Relaxed point defects in YOF (R-3m)

Each is one defect in a periodic cell, named by the atoms that it adds and removes. Nearby atoms may have rearranged, and its site needn't be the most stable one. Unless it was free, the lattice is the bulk crystal's, which may come from another functional.

One O vacancy (F22O21Y22, charge +2), loosely relaxed in r2SCAN:
65
Lattice="7.5933 -6.576 0 -7.5933 -2.192 6.3016 -1.8983 -7.672 -6.3016" pbc="T T T"
F -0.359 -8.559 -5.303
Y 3.612 -13.029 -4.667
Y 1.88 -9.814 -4.549
O 3.747 -10.904 -4.051
O 0.034 -11.004 -4.022
O -0.144 -6.651 -2.461
O -3.634 -6.645 -2.467
O -1.894 -9.757 -2.395
O -0.003 -13.163 -2.303
O -5.673 -9.857 -2.301
O 5.694 -9.877 -2.322
O 1.924 -9.835 -2.261
Y 0.029 -10.961 -1.751
Y 3.829 -10.968 -1.766
Y -5.661 -7.669 -1.797
Y 1.884 -7.667 -1.752
Y 5.717 -7.669 -1.754
Y -0.018 -4.398 -1.8
Y -3.803 -10.932 -1.736
Y -1.89 -7.678 -1.539
F 1.975 -12.096 -0.795
F 1.805 -5.521 -0.768
F -1.873 -12.104 -0.661
F -7.542 -8.756 -0.698
F -3.792 -8.737 -0.673
F -0.005 -8.746 -0.674
F -1.905 -5.489 -0.663
F -0.008 -2.246 -0.684
F -5.842 -11.941 -0.573
F 3.946 -8.7 -0.603
F 0.051 -10.944 0.638
F 3.732 -4.378 0.626
F -3.766 -10.94 0.652
F -1.886 -7.683 0.714
F 1.893 -7.686 0.662
F -5.644 -7.626 0.657
F -3.818 -4.377 0.657
F -0.003 -4.449 0.681
F -1.898 -14.559 0.909
F -1.533 -0.893 0.989
Y -7.407 -8.637 1.634
Y -1.897 -12.032 1.721
Y 0.031 -8.775 1.747
Y 3.801 -8.774 1.737
Y 1.861 -5.527 1.73
Y -5.664 -5.435 1.712
Y 0.003 -2.423 1.674
Y -3.76 -8.775 1.751
Y -1.935 -5.499 1.768
O -7.564 -6.52 2.247
O -1.867 -9.875 2.298
O -5.653 -9.835 2.267
O 1.922 -9.839 2.309
O -3.801 -6.582 2.29
O -0.032 -6.588 2.324
O 3.762 -6.569 2.25
O -1.918 -3.333 2.276
O -3.793 -8.778 4.012
O 0.01 -8.767 4.024
O -5.705 -5.468 3.988
O -1.939 -5.453 4.061
Y -3.834 -6.579 4.545
Y -5.702 -3.276 4.548
Y -0.008 -6.581 4.559
F -1.923 -7.673 5.608

One O vacancy (F22O21Y22, charge -2), loosely relaxed in r2SCAN:
65
Lattice="7.5933 -6.576 0 -7.5933 -2.192 6.3016 -1.8983 -7.672 -6.3016" pbc="T T T"
F -0.012 -8.748 -5.706
Y 3.793 -13.141 -4.542
Y -1.816 -9.779 -4.475
Y 1.809 -9.804 -4.507
Y -0.038 -6.685 -4.478
O -0.007 -11.054 -4.06
O 3.799 -10.956 -4.015
O 0.005 -13.143 -2.292
O -5.713 -9.858 -2.293
O 5.689 -9.845 -2.283
O -3.794 -6.595 -2.3
O -1.998 -9.965 -2.208
O 2.001 -9.903 -2.248
O 0.021 -6.44 -2.215
Y 0.005 -10.857 -1.798
Y -1.812 -7.73 -1.819
Y 1.808 -7.706 -1.801
Y -3.838 -10.978 -1.721
Y 3.832 -10.993 -1.738
Y -5.693 -7.66 -1.723
Y 5.678 -7.664 -1.721
Y -0.002 -4.337 -1.722
F -5.715 -12.055 -0.675
F 1.903 -12.048 -0.689
F -7.583 -8.754 -0.691
F -3.804 -8.761 -0.673
F -1.924 -5.482 -0.663
F 1.935 -5.47 -0.681
F -0.002 -2.184 -0.665
F -1.907 -12.118 -0.641
F 0.002 -8.764 -0.622
F 3.83 -8.748 -0.65
F -1.899 -14.327 0.694
F -3.79 -10.961 0.682
F 0.001 -10.954 0.67
F -1.875 -7.669 0.722
F 1.893 -7.683 0.676
F -5.67 -7.632 0.665
F 5.736 -7.638 0.698
F -3.807 -4.382 0.69
F -0.006 -4.435 0.668
F 3.798 -4.373 0.668
Y -1.901 -12.072 1.733
Y 0.001 -8.771 1.746
Y 3.815 -8.768 1.727
Y -3.767 -8.746 1.719
Y -5.712 -5.496 1.721
Y -1.886 -5.468 1.732
Y 1.9 -5.508 1.722
O -5.615 -9.795 2.24
O -1.882 -9.876 2.298
O 1.897 -9.861 2.284
O -7.599 -6.561 2.287
O -3.798 -6.557 2.296
O 0.002 -6.584 2.312
O 3.797 -6.585 2.289
O -1.906 -3.293 2.287
O -3.789 -8.768 4.002
O 0 -8.77 4.019
O -5.686 -5.468 4.003
O -1.895 -5.493 4.014
Y -3.803 -6.59 4.575
Y 0.021 -6.563 4.581
Y -5.7 -3.28 4.558
F -1.908 -7.667 5.604

One O vacancy (F22O21Y22, charge -4), loosely relaxed in r2SCAN:
65
Lattice="7.5933 -6.576 0 -7.5933 -2.192 6.3016 -1.8983 -7.672 -6.3016" pbc="T T T"
F -0.021 -8.749 -5.694
Y 1.844 -9.825 -4.555
Y -0.092 -6.604 -4.451
Y 3.883 -13.194 -4.431
Y -1.912 -9.762 -4.449
O 3.723 -10.914 -4.054
O 0.001 -10.99 -4.027
O -0.007 -13.149 -2.3
O 1.962 -9.88 -2.279
O 5.698 -9.76 -2.271
O -1.863 -10.026 -2.174
O 0.148 -6.519 -2.179
O -3.947 -6.497 -2.146
Y -1.925 -7.659 -1.935
Y 3.872 -10.975 -1.78
Y -3.801 -10.876 -1.786
Y 0.038 -10.93 -1.754
Y -5.671 -7.717 -1.766
Y 1.886 -7.701 -1.762
Y -0.07 -4.409 -1.782
Y 5.691 -7.632 -1.747
F -5.702 -12.044 -0.695
F -7.601 -8.755 -0.69
F -3.794 -8.785 -0.654
F 0.026 -8.772 -0.656
F 3.821 -8.725 -0.651
F 1.978 -5.468 -0.666
F -0.001 -2.194 -0.689
F -1.888 -12.145 -0.62
F 1.829 -12.006 -0.627
F -1.901 -5.472 -0.645
F -1.909 -14.338 0.62
F -5.638 -7.646 0.648
F 5.744 -7.629 0.605
F 0.017 -4.439 0.637
F -3.792 -10.96 0.657
F -0.03 -10.935 0.695
F -1.887 -7.679 0.711
F 1.892 -7.673 0.674
F -3.794 -4.374 0.668
F 3.776 -4.331 0.654
Y -3.784 -8.768 1.709
Y -0.003 -8.781 1.705
Y -5.675 -5.465 1.711
Y -1.883 -5.499 1.719
Y 1.894 -5.458 1.71
Y -1.91 -12.165 1.76
Y 3.898 -8.704 1.769
O -7.522 -6.533 2.238
O 3.732 -6.533 2.248
O -1.889 -3.369 2.236
O -1.9 -9.87 2.278
O 1.895 -9.85 2.271
O -5.646 -9.83 2.263
O -3.79 -6.568 2.291
O 0.006 -6.586 2.287
O -0.005 -8.756 3.995
O -3.786 -8.748 3.992
O -5.685 -5.484 4.005
O -1.885 -5.477 4.003
O -3.884 -2.239 4.026
Y -3.793 -6.56 4.581
Y 0.014 -6.553 4.564
Y -5.73 -3.308 4.559
F -1.919 -7.645 5.598

One O vacancy (F22O21Y22, charge -3, atomic moments summing to 0.6 μB), loosely relaxed in r2SCAN:
65
Lattice="7.5933 -6.576 0 -7.5933 -2.192 6.3016 -1.8983 -7.672 -6.3016" pbc="T T T"
F -0.022 -8.746 -5.7
Y 3.857 -13.178 -4.479
Y -1.861 -9.756 -4.451
Y 1.82 -9.813 -4.522
Y -0.074 -6.657 -4.45
O -0.005 -11.032 -4.048
O 3.765 -10.934 -4.028
O -0.002 -13.147 -2.293
O -5.737 -9.881 -2.289
O 1.989 -9.898 -2.257
O 5.693 -9.813 -2.277
O -1.937 -10.02 -2.174
O -3.893 -6.543 -2.22
O 0.103 -6.464 -2.174
Y -1.86 -7.698 -1.899
Y 3.845 -10.99 -1.754
Y 0.019 -10.885 -1.779
Y 1.84 -7.708 -1.786
Y -3.822 -10.947 -1.741
Y -5.694 -7.681 -1.732
Y 5.684 -7.655 -1.731
Y -0.022 -4.362 -1.738
F -5.711 -12.052 -0.677
F 1.865 -12.026 -0.655
F -7.589 -8.759 -0.692
F -3.807 -8.776 -0.67
F 3.821 -8.742 -0.652
F -1.915 -5.477 -0.658
F 1.968 -5.458 -0.66
F 0.003 -2.192 -0.676
F -1.901 -12.142 -0.623
F 0.003 -8.766 -0.639
F 5.732 -7.645 0.638
F -1.898 -14.331 0.65
F -3.789 -10.964 0.671
F -0.013 -10.947 0.685
F -1.885 -7.672 0.717
F 1.89 -7.682 0.674
F -5.659 -7.633 0.663
F -3.802 -4.378 0.684
F -0.001 -4.438 0.659
F 3.806 -4.361 0.674
Y -1.908 -12.114 1.745
Y -3.775 -8.755 1.714
Y -0.005 -8.776 1.725
Y 3.845 -8.747 1.742
Y -5.698 -5.485 1.719
Y -1.883 -5.482 1.725
Y 1.901 -5.488 1.719
O -5.624 -9.809 2.247
O -1.892 -9.878 2.287
O 1.897 -9.855 2.278
O -3.793 -6.56 2.296
O 0.003 -6.588 2.302
O 3.768 -6.574 2.278
O -7.567 -6.547 2.277
O -1.904 -3.324 2.273
O -3.785 -8.76 3.999
O -0.002 -8.768 4.007
O -5.681 -5.474 4.008
O -1.89 -5.488 4.011
Y -3.795 -6.582 4.584
Y 0.019 -6.562 4.577
Y -5.71 -3.291 4.561
F -1.908 -7.661 5.602

One O vacancy (F22O21Y22, charge -1, atomic moments summing to 0.6 μB), relaxed in r2SCAN:
65
Lattice="7.5933 -6.576 0 -7.5933 -2.192 6.3016 -1.8983 -7.672 -6.3016" pbc="T T T"
F -0.009 -8.748 -5.672
Y 3.784 -13.131 -4.556
Y -1.851 -9.816 -4.516
Y 1.863 -9.83 -4.542
O 0.007 -11 -4.026
O 3.793 -10.945 -4.014
O 0.007 -13.14 -2.291
O -5.703 -9.85 -2.295
O 1.945 -9.872 -2.275
O 5.692 -9.847 -2.29
O -3.783 -6.578 -2.305
O 0.018 -6.491 -2.253
O -1.949 -9.915 -2.248
Y 0.003 -10.913 -1.762
Y -1.847 -7.694 -1.768
Y 1.867 -7.673 -1.765
Y -3.815 -10.958 -1.731
Y 3.816 -10.967 -1.738
Y -5.687 -7.658 -1.729
Y 5.693 -7.659 -1.729
Y 0 -4.352 -1.728
F -1.892 -12.085 -0.658
F -5.702 -12.038 -0.684
F 1.903 -12.041 -0.689
F -3.792 -8.757 -0.681
F 0.011 -8.76 -0.659
F -7.584 -8.748 -0.686
F 3.815 -8.747 -0.669
F -1.909 -5.471 -0.675
F 1.923 -5.473 -0.685
F -0.001 -2.18 -0.68
F -1.9 -14.292 0.699
F -3.788 -10.954 0.68
F 0.005 -10.948 0.677
F -1.879 -7.664 0.712
F 1.899 -7.671 0.679
F -5.666 -7.644 0.669
F 5.73 -7.639 0.692
F -3.799 -4.374 0.684
F 0.007 -4.407 0.67
F 3.784 -4.353 0.664
Y -1.896 -12.06 1.733
Y 0.005 -8.762 1.74
Y 3.812 -8.759 1.731
Y -3.775 -8.748 1.725
Y -5.698 -5.482 1.728
Y -1.885 -5.463 1.733
Y 1.901 -5.482 1.726
Y -7.602 -8.815 1.783
O -1.885 -9.864 2.295
O 1.902 -9.855 2.286
O -5.642 -9.827 2.271
O -7.591 -6.56 2.287
O -3.79 -6.556 2.293
O 0.008 -6.571 2.304
O 3.796 -6.569 2.287
O -1.899 -3.281 2.287
O -3.788 -8.759 4.005
O 0.003 -8.759 4.014
O -5.687 -5.465 4.007
O -1.892 -5.477 4.012
Y -3.795 -6.571 4.568
Y 0.014 -6.562 4.576
Y -5.696 -3.275 4.56
F -1.905 -7.657 5.611

One O vacancy (F22O21Y22, charge +1, atomic moments summing to 0.5 μB), loosely relaxed in r2SCAN:
65
Lattice="7.5933 -6.576 0 -7.5933 -2.192 6.3016 -1.8983 -7.672 -6.3016" pbc="T T T"
F -0.126 -8.687 -5.543
Y 3.725 -13.097 -4.614
Y -1.89 -9.953 -4.595
Y 1.897 -9.839 -4.571
O 0.017 -10.967 -4.023
O 3.778 -10.936 -4.038
O 1.918 -7.657 -4.026
O -3.716 -6.599 -2.375
O -0.054 -6.606 -2.372
O 0.007 -13.147 -2.306
O -5.674 -9.857 -2.301
O 5.699 -9.874 -2.311
O -1.89 -9.813 -2.343
O 1.917 -9.848 -2.286
Y 3.818 -10.959 -1.753
Y -5.676 -7.666 -1.765
Y 0.001 -4.383 -1.768
Y 0.021 -10.956 -1.746
Y -3.795 -10.945 -1.737
Y 1.902 -7.666 -1.744
Y 5.709 -7.669 -1.742
Y -1.887 -7.672 -1.644
F -1.878 -12.075 -0.674
F 1.939 -12.075 -0.735
F 0.003 -8.752 -0.686
F -7.557 -8.744 -0.702
F -3.787 -8.743 -0.684
F 3.863 -8.735 -0.657
F -1.889 -5.484 -0.674
F 1.864 -5.494 -0.722
F 0.001 -2.224 -0.698
F -5.741 -12.012 -0.645
F -3.774 -10.943 0.665
F 0.033 -10.949 0.66
F -5.673 -7.659 0.677
F -1.885 -7.679 0.692
F 1.903 -7.674 0.673
F -3.797 -4.378 0.667
F 0.01 -4.396 0.684
F 3.784 -4.385 0.662
F -1.891 -14.37 0.752
F 5.836 -7.594 0.764
Y -1.889 -12.043 1.723
Y -3.771 -8.769 1.74
Y 0.024 -8.77 1.743
Y 3.808 -8.766 1.727
Y -7.504 -8.71 1.689
Y -5.67 -5.454 1.721
Y -1.906 -5.483 1.747
Y 1.889 -5.495 1.728
O -1.875 -9.868 2.294
O 1.92 -9.848 2.298
O -7.57 -6.555 2.265
O -3.788 -6.575 2.287
O -0.006 -6.577 2.3
O 3.794 -6.565 2.27
O -1.891 -3.299 2.277
O -3.79 -8.768 4.005
O 0.013 -8.766 4.019
O -5.691 -5.472 3.995
O -1.906 -5.46 4.026
Y -3.803 -6.57 4.554
Y 0.005 -6.571 4.56
Y -5.687 -3.28 4.56
F -1.908 -7.66 5.602
